Relaxed structures from a DFT study of Mn on Ta's site at the top of the slip by 1/2[1-11] on (110) in Ta (Im-3m)

They can include metastable forms and reference structures, such as a clean host or a free molecule. Learned potentials proposed many of the starting structures, and made any amorphous part.

A guest at one site (MnTa107, net moment 1.5 μB), relaxed in r2SCAN with the slip held:
108
Lattice="7.6326 -5.3971 0 1.9081 10.7941 0 -1.4311 0 21.1746" pbc="T T T"
Ta 5.737 -4.045 1.09
Ta 7.634 -1.359 1.09
Ta 1.907 -1.34 1.089
Ta 4.77 -1.349 1.092
Mn 0.954 1.35 1.092
Ta 3.804 1.347 1.089
Ta 6.67 1.339 1.09
Ta 2.86 4.045 1.09
Ta 5.725 4.048 1.089
Ta 8.589 4.05 1.089
Ta 1.908 6.746 1.09
Ta 4.779 6.756 1.091
Ta 3.82 -2.695 3.424
Ta 6.682 -2.701 3.426
Ta 0.002 0.002 3.419
Ta 2.857 0.003 3.425
Ta 5.72 -0.004 3.423
Ta 1.906 2.696 3.421
Ta 4.765 2.695 3.421
Ta 7.636 2.703 3.423
Ta 0.952 5.392 3.422
Ta 3.814 5.393 3.423
Ta 6.684 5.401 3.422
Ta 2.865 8.1 3.422
Ta 5.73 -4.048 5.738
Ta 7.634 -1.353 5.738
Ta 1.906 -1.345 5.739
Ta 0.954 1.349 5.735
Ta 6.678 1.349 5.741
Ta 3.811 1.351 5.737
Ta 2.862 4.048 5.741
Ta 5.725 4.048 5.742
Ta 8.588 4.047 5.742
Ta 1.908 6.746 5.741
Ta 4.771 6.746 5.741
Ta 4.77 -1.349 5.756
Ta 3.816 -2.698 8.095
Ta 6.68 -2.699 8.093
Ta 0.002 0 8.094
Ta 2.862 0.001 8.091
Ta 5.723 -0.002 8.095
Ta 1.908 2.7 8.094
Ta 4.77 2.699 8.091
Ta 7.632 2.7 8.093
Ta 0.952 5.398 8.092
Ta 3.816 5.397 8.093
Ta 6.68 5.397 8.091
Ta 2.862 8.095 8.092
Ta 5.247 -2.698 10.58
Ta 1.431 0 10.58
Ta 4.293 -0.001 10.581
Ta 7.157 0 10.58
Ta 0.477 2.698 10.581
Ta 3.342 2.698 10.58
Ta 6.202 2.699 10.581
Ta 2.386 5.396 10.581
Ta 5.246 5.397 10.58
Ta 8.108 5.398 10.581
Ta 1.43 8.096 10.582
Ta 4.292 8.096 10.579
Ta 3.339 -1.35 12.931
Ta 6.204 -1.35 12.933
Ta -0.478 1.35 12.935
Ta 2.385 1.349 12.932
Ta 5.249 1.348 12.932
Ta 1.434 4.048 12.932
Ta 4.294 4.048 12.93
Ta 7.154 4.047 12.931
Ta 0.477 6.745 12.93
Ta 3.338 6.747 12.931
Ta 6.201 6.747 12.932
Ta 2.383 9.446 12.933
Ta 5.248 -2.698 15.255
Ta 1.43 -0.001 15.255
Ta 4.294 0 15.25
Ta 7.156 0 15.254
Ta 0.478 2.698 15.253
Ta 3.341 2.699 15.254
Ta 6.202 2.699 15.253
Ta 2.385 5.396 15.254
Ta 5.246 5.398 15.253
Ta 8.108 5.397 15.253
Ta 1.431 8.096 15.254
Ta 4.292 8.096 15.251
Ta 6.203 -1.352 17.604
Ta 3.339 -1.349 17.582
Ta -0.477 1.349 17.605
Ta 2.38 1.349 17.603
Ta 5.245 1.349 17.598
Ta 1.431 4.046 17.601
Ta 4.293 4.048 17.598
Ta 7.156 4.049 17.601
Ta 0.477 6.746 17.598
Ta 3.341 6.748 17.599
Ta 6.207 6.746 17.603
Ta 2.384 9.448 17.603
Ta 5.251 -2.7 19.934
Ta 1.43 0.001 19.934
Ta 4.289 -0.004 19.937
Ta 7.152 -0.005 19.938
Ta 0.474 2.694 19.94
Ta 3.334 2.695 19.937
Ta 6.204 2.704 19.935
Ta 2.381 5.392 19.935
Ta 5.253 5.401 19.937
Ta 8.114 5.401 19.939
Ta 1.433 8.101 19.937
Ta 4.297 8.099 19.938

A guest at one site (MnTa107, net moment 1.9 μB), relaxed in r2SCAN with the slip held:
108
Lattice="7.6326 -5.3971 0 1.9081 10.7941 0 -1.4311 0 21.1746" pbc="T T T"
Ta 5.724 -4.047 1.097
Ta 1.908 -1.35 1.095
Ta 4.769 -1.349 1.096
Ta 7.631 -1.349 1.099
Ta 3.818 1.35 1.096
Ta 6.679 1.348 1.098
Ta 0.955 1.352 1.091
Ta 2.862 4.048 1.098
Ta 5.723 4.047 1.096
Ta 8.586 4.047 1.091
Ta 1.909 6.745 1.1
Ta 4.77 6.745 1.097
Ta 3.817 -2.699 3.43
Ta 6.685 -2.7 3.444
Ta 0.001 -0.001 3.428
Ta 2.859 0.007 3.437
Ta 5.725 -0.002 3.447
Ta 1.909 2.707 3.439
Ta 4.769 2.699 3.442
Ta 7.63 2.692 3.439
Ta 0.952 5.398 3.449
Ta 3.814 5.399 3.447
Ta 6.683 5.389 3.438
Ta 2.858 8.096 3.443
Ta 5.727 -4.043 5.748
Ta 1.908 -1.354 5.747
Ta 0.963 1.344 5.746
Ta 8.579 4.054 5.747
Ta 4.77 -1.354 5.764
Ta 7.63 -1.357 5.776
Ta 6.681 1.346 5.772
Ta 3.819 1.35 5.763
Ta 5.721 4.046 5.763
Ta 2.858 4.053 5.77
Ta 4.77 6.749 5.764
Ta 1.909 6.755 5.776
Mn 0.005 -0.002 7.955
Ta 6.7 -2.784 8.118
Ta 3.816 -2.7 8.107
Ta 5.717 -0.053 8.123
Ta 2.852 -0.006 8.073
Ta 1.912 2.689 8.109
Ta 4.77 2.699 8.103
Ta 7.629 2.711 8.109
Ta 0.952 5.399 8.125
Ta 6.69 5.402 8.072
Ta 3.821 5.451 8.122
Ta 2.84 8.178 8.115
Ta 1.395 0.022 10.501
Ta 8.145 5.38 10.5
Ta 5.255 -2.695 10.573
Ta 4.257 0.006 10.578
Ta 7.14 0.002 10.598
Ta 0.484 2.741 10.6
Ta 3.34 2.708 10.587
Ta 6.202 2.686 10.586
Ta 2.401 5.389 10.597
Ta 5.283 5.393 10.575
Ta 1.426 8.05 10.599
Ta 4.284 8.098 10.571
Ta 3.337 -1.356 12.926
Ta 6.197 -1.353 12.934
Ta -0.483 1.341 12.902
Ta 2.376 1.34 12.912
Ta 5.238 1.348 12.928
Ta 1.434 4.047 12.935
Ta 4.302 4.051 12.926
Ta 7.164 4.057 12.909
Ta 0.474 6.747 12.935
Ta 3.342 6.751 12.932
Ta 6.205 6.751 12.926
Ta 2.393 9.451 12.902
Ta 5.251 -2.702 15.245
Ta 1.43 -0.002 15.238
Ta 4.292 -0.004 15.243
Ta 0.48 2.692 15.241
Ta 3.342 2.695 15.245
Ta 6.199 2.703 15.244
Ta 5.249 5.4 15.242
Ta 8.111 5.399 15.237
Ta 1.428 8.102 15.24
Ta 4.29 8.098 15.244
Ta 7.154 -0.002 15.252
Ta 2.386 5.399 15.251
Ta 3.34 -1.349 17.589
Ta 6.203 -1.35 17.593
Ta -0.474 1.349 17.585
Ta 2.387 1.35 17.588
Ta 5.248 1.349 17.591
Ta 1.431 4.047 17.591
Ta 4.291 4.048 17.589
Ta 7.153 4.047 17.587
Ta 0.476 6.746 17.591
Ta 3.338 6.748 17.592
Ta 6.202 6.746 17.588
Ta 2.384 9.444 17.585
Ta 5.248 -2.7 19.93
Ta 1.43 0 19.926
Ta 4.293 -0.001 19.932
Ta 7.155 0.001 19.931
Ta 0.478 2.698 19.929
Ta 3.34 2.699 19.93
Ta 6.201 2.699 19.929
Ta 2.384 5.398 19.932
Ta 5.249 5.397 19.928
Ta 8.11 5.396 19.925
Ta 1.431 8.096 19.929
Ta 4.293 8.096 19.929

A guest at one site (MnTa107, net moment 1.9 μB), relaxed in r2SCAN with the slip held:
108
Lattice="7.6326 -5.3971 0 1.9081 10.7941 0 -1.4311 0 21.1746" pbc="T T T"
Ta 5.73 -4.048 1.104
Ta 7.635 -1.352 1.103
Ta 1.906 -1.346 1.105
Ta 4.769 -1.35 1.08
Ta 3.811 1.35 1.102
Ta 6.678 1.347 1.098
Ta 0.954 1.35 1.1
Ta 2.863 4.049 1.099
Ta 5.725 4.048 1.098
Ta 8.586 4.046 1.099
Ta 1.908 6.745 1.098
Ta 4.772 6.748 1.099
Ta 3.82 -2.695 3.441
Ta 6.685 -2.702 3.437
Ta 0.002 0.002 3.433
Ta 2.857 0.003 3.437
Ta 5.72 -0.003 3.44
Ta 1.907 2.696 3.433
Ta 4.766 2.697 3.44
Ta 7.635 2.702 3.442
Ta 0.951 5.392 3.443
Ta 3.814 5.393 3.442
Ta 6.683 5.401 3.441
Ta 2.864 8.1 3.443
Ta 5.734 -4.046 5.75
Mn 0.954 1.35 5.726
Ta 3.806 1.348 5.747
Ta 7.634 -1.362 5.753
Ta 1.906 -1.337 5.753
Ta 4.77 -1.349 5.75
Ta 6.671 1.337 5.752
Ta 2.857 4.042 5.754
Ta 5.725 4.048 5.753
Ta 8.592 4.054 5.753
Ta 1.909 6.746 5.751
Ta 4.779 6.757 5.752
Ta 3.817 -2.687 8.088
Ta 6.682 -2.703 8.094
Ta 0.002 -0.006 8.08
Ta 2.858 0.003 8.091
Ta 5.725 -0.011 8.087
Ta 1.906 2.704 8.082
Ta 4.763 2.688 8.091
Ta 7.635 2.706 8.092
Ta 0.953 5.392 8.093
Ta 3.814 5.39 8.092
Ta 6.683 5.406 8.091
Ta 2.865 8.102 8.092
Ta 5.247 -2.7 10.579
Ta 1.427 -0.005 10.564
Ta 4.294 0.002 10.577
Ta 7.153 0.006 10.577
Ta 0.48 2.703 10.566
Ta 3.336 2.697 10.574
Ta 6.202 2.702 10.575
Ta 2.384 5.394 10.579
Ta 5.248 5.396 10.576
Ta 8.112 5.398 10.573
Ta 1.433 8.096 10.578
Ta 4.295 8.091 10.577
Ta 3.34 -1.349 12.926
Ta 6.201 -1.348 12.926
Ta 2.383 1.346 12.925
Ta 5.245 1.35 12.924
Ta -0.476 1.352 12.925
Ta 1.431 4.045 12.925
Ta 4.292 4.049 12.928
Ta 7.156 4.046 12.927
Ta 0.478 6.746 12.927
Ta 3.339 6.747 12.927
Ta 6.204 6.747 12.925
Ta 2.385 9.447 12.925
Ta 5.248 -2.698 15.246
Ta 1.43 -0.001 15.245
Ta 4.293 0 15.246
Ta 7.157 0 15.247
Ta 0.478 2.698 15.247
Ta 3.341 2.699 15.246
Ta 6.201 2.698 15.249
Ta 2.386 5.397 15.248
Ta 5.247 5.397 15.247
Ta 8.109 5.398 15.246
Ta 1.43 8.095 15.247
Ta 4.293 8.097 15.247
Ta 3.338 -1.349 17.592
Ta 6.204 -1.35 17.592
Ta -0.479 1.349 17.593
Ta 2.384 1.35 17.59
Ta 5.249 1.349 17.593
Ta 1.434 4.048 17.592
Ta 4.294 4.048 17.591
Ta 7.155 4.047 17.591
Ta 0.478 6.746 17.591
Ta 3.339 6.747 17.593
Ta 6.201 6.747 17.591
Ta 2.383 9.445 17.592
Ta 5.248 -2.698 19.934
Ta 1.431 -0.001 19.934
Ta 4.293 0 19.93
Ta 7.155 -0.001 19.933
Ta 0.479 2.698 19.93
Ta 3.341 2.698 19.932
Ta 6.202 2.698 19.933
Ta 2.385 5.396 19.934
Ta 5.247 5.399 19.933
Ta 8.108 5.397 19.931
Ta 1.431 8.097 19.934
Ta 4.293 8.096 19.93

A guest at one site (MnTa107, net moment 1.5 μB), relaxed in r2SCAN with the slip held:
108
Lattice="7.6326 -5.3971 0 1.9081 10.7941 0 -1.4311 0 21.1746" pbc="T T T"
Ta 5.73 -4.051 1.097
Ta 4.766 -1.354 1.098
Ta 7.63 -1.355 1.1
Ta 1.904 -1.347 1.097
Ta 0.952 1.346 1.104
Ta 3.811 1.345 1.1
Ta 6.682 1.353 1.099
Ta 2.859 4.044 1.099
Ta 5.73 4.053 1.101
Ta 8.589 4.051 1.103
Ta 1.911 6.752 1.1
Ta 4.775 6.751 1.099
Ta 3.817 -2.698 3.429
Ta 6.681 -2.711 3.431
Mn 0 -0.001 3.432
Ta 2.849 -0.001 3.429
Ta 5.714 -0.012 3.431
Ta 1.906 2.698 3.432
Ta 4.77 2.698 3.433
Ta 7.634 2.7 3.432
Ta 0.954 5.397 3.432
Ta 3.826 5.409 3.431
Ta 6.692 5.398 3.431
Ta 2.86 8.109 3.43
Ta 5.727 -4.05 5.741
Ta 4.77 -1.354 5.74
Ta 7.631 -1.355 5.741
Ta 1.905 -1.347 5.742
Ta 0.951 1.343 5.735
Ta 3.811 1.344 5.742
Ta 6.682 1.354 5.742
Ta 2.858 4.044 5.741
Ta 5.728 4.052 5.742
Ta 8.589 4.054 5.735
Ta 1.91 6.753 5.741
Ta 4.772 6.751 5.74
Ta 3.817 -2.699 8.103
Ta 6.681 -2.702 8.087
Ta 0.001 0 8.084
Ta 2.861 -0.004 8.084
Ta 5.726 -0.002 8.09
Ta 1.908 2.693 8.088
Ta 4.77 2.698 8.091
Ta 7.632 2.706 8.088
Ta 0.954 5.398 8.091
Ta 3.815 5.398 8.09
Ta 6.681 5.401 8.084
Ta 2.859 8.099 8.087
Ta 5.25 -2.697 10.578
Ta 1.43 0 10.576
Ta 4.292 0.001 10.575
Ta 7.155 -0.001 10.579
Ta 0.478 2.698 10.575
Ta 3.34 2.701 10.577
Ta 6.201 2.695 10.577
Ta 2.385 5.398 10.578
Ta 5.248 5.395 10.575
Ta 8.111 5.397 10.575
Ta 1.431 8.096 10.576
Ta 4.292 8.094 10.578
Ta 3.34 -1.349 12.928
Ta 6.202 -1.35 12.931
Ta -0.476 1.349 12.929
Ta 2.387 1.349 12.928
Ta 5.249 1.349 12.93
Ta 1.431 4.047 12.93
Ta 4.292 4.048 12.929
Ta 7.154 4.048 12.929
Ta 0.477 6.746 12.93
Ta 3.339 6.747 12.929
Ta 6.2 6.746 12.928
Ta 2.385 9.446 12.927
Ta 1.431 0.001 15.249
Ta 4.295 0 15.25
Ta 7.156 0 15.249
Ta 3.339 2.698 15.249
Ta 2.384 5.396 15.25
Ta 5.247 5.397 15.249
Ta 1.43 8.097 15.25
Ta 4.293 8.096 15.249
Ta 5.249 -2.699 15.251
Ta 0.479 2.698 15.251
Ta 6.201 2.698 15.251
Ta 8.108 5.398 15.252
Ta 3.34 -1.35 17.593
Ta 6.202 -1.35 17.597
Ta -0.477 1.349 17.595
Ta 2.386 1.348 17.596
Ta 5.248 1.35 17.596
Ta 1.431 4.046 17.596
Ta 4.292 4.048 17.596
Ta 7.154 4.049 17.595
Ta 0.478 6.747 17.596
Ta 3.338 6.748 17.593
Ta 6.202 6.747 17.596
Ta 2.385 9.444 17.597
Ta 5.249 -2.702 19.941
Ta 1.426 -0.001 19.941
Ta 4.292 -0.001 19.936
Ta 7.155 0 19.937
Ta 0.477 2.697 19.94
Ta 3.339 2.699 19.937
Ta 6.201 2.7 19.939
Ta 2.386 5.398 19.936
Ta 5.253 5.397 19.941
Ta 8.11 5.397 19.943
Ta 1.43 8.1 19.941
Ta 4.293 8.095 19.92

A guest at one site (MnTa107, net moment 1.4 μB), relaxed in r2SCAN with the slip held:
108
Lattice="7.6326 -5.3971 0 1.9081 10.7941 0 -1.4311 0 21.1746" pbc="T T T"
Ta 5.729 -4.043 1.082
Ta 7.629 -1.354 1.081
Ta 1.91 -1.345 1.079
Ta 4.767 -1.348 1.083
Ta 0.957 1.349 1.083
Ta 3.814 1.345 1.08
Ta 6.673 1.344 1.081
Ta 2.86 4.043 1.081
Ta 5.721 4.042 1.081
Ta 8.591 4.052 1.081
Ta 1.911 6.751 1.081
Ta 4.773 6.752 1.081
Ta 3.815 -2.695 3.419
Ta 6.679 -2.699 3.442
Ta 0.004 0.001 3.419
Ta 2.862 0 3.418
Ta 5.72 -0.001 3.419
Ta 1.909 2.694 3.419
Ta 4.77 2.698 3.421
Ta 7.633 2.698 3.426
Ta 0.953 5.397 3.424
Ta 3.816 5.397 3.424
Ta 6.679 5.397 3.424
Ta 2.862 8.097 3.42
Ta 5.723 -4.049 5.748
Ta 4.771 -1.35 5.743
Ta 1.908 -1.348 5.745
Ta 7.634 -1.35 5.747
Ta 0.954 1.35 5.743
Ta 3.817 1.348 5.745
Ta 6.679 1.347 5.745
Ta 2.862 4.047 5.744
Ta 5.723 4.047 5.745
Ta 8.585 4.049 5.745
Ta 1.909 6.749 5.744
Ta 4.771 6.748 5.744
Ta 3.815 -2.699 8.096
Ta 6.68 -2.7 8.097
Ta 0 0.001 8.097
Ta 2.864 0.001 8.096
Ta 5.726 0 8.096
Ta 1.909 2.699 8.097
Ta 4.77 2.697 8.097
Ta 7.632 2.698 8.097
Ta 0.956 5.397 8.096
Ta 3.815 5.397 8.098
Ta 6.676 5.396 8.096
Ta 2.861 8.097 8.097
Ta 5.246 -2.698 10.583
Ta 1.43 -0.001 10.584
Ta 4.293 -0.001 10.583
Ta 7.158 0.001 10.584
Ta 0.478 2.699 10.584
Ta 3.341 2.697 10.584
Ta 6.202 2.699 10.583
Ta 2.386 5.397 10.583
Ta 5.246 5.397 10.584
Ta 8.108 5.398 10.584
Ta 1.432 8.097 10.584
Ta 4.292 8.095 10.583
Ta 3.339 -1.35 12.937
Ta 6.203 -1.348 12.932
Ta 2.386 1.348 12.935
Ta 5.249 1.348 12.935
Ta -0.478 1.35 12.937
Ta 1.431 4.046 12.936
Ta 4.293 4.046 12.936
Ta 7.155 4.05 12.935
Ta 0.478 6.747 12.936
Ta 3.34 6.747 12.936
Ta 6.2 6.747 12.933
Ta 2.385 9.446 12.935
Ta 5.247 -2.698 15.238
Ta 1.431 0 15.262
Ta 4.289 -0.001 15.261
Ta 7.155 0 15.256
Ta 0.478 2.695 15.261
Ta 3.339 2.697 15.26
Ta 6.201 2.699 15.255
Ta 2.385 5.397 15.257
Ta 5.249 5.398 15.257
Ta 8.114 5.398 15.261
Ta 1.432 8.096 15.259
Ta 4.292 8.1 15.261
Ta 6.197 -1.354 17.598
Ta 3.336 -1.349 17.597
Ta -0.474 1.348 17.597
Ta 2.383 1.345 17.602
Ta 5.243 1.346 17.599
Ta 1.428 4.042 17.599
Ta 4.29 4.043 17.599
Ta 7.161 4.053 17.599
Ta 0.481 6.752 17.599
Ta 3.341 6.751 17.6
Ta 6.205 6.751 17.599
Ta 2.388 9.449 17.6
Ta 5.247 -2.699 19.927
Mn 1.431 0 19.927
Ta 4.282 -0.002 19.926
Ta 7.147 -0.011 19.926
Ta 0.478 2.69 19.927
Ta 3.337 2.694 19.927
Ta 6.201 2.699 19.927
Ta 2.385 5.397 19.927
Ta 5.256 5.408 19.928
Ta 8.121 5.399 19.928
Ta 1.434 8.1 19.927
Ta 4.292 8.104 19.928
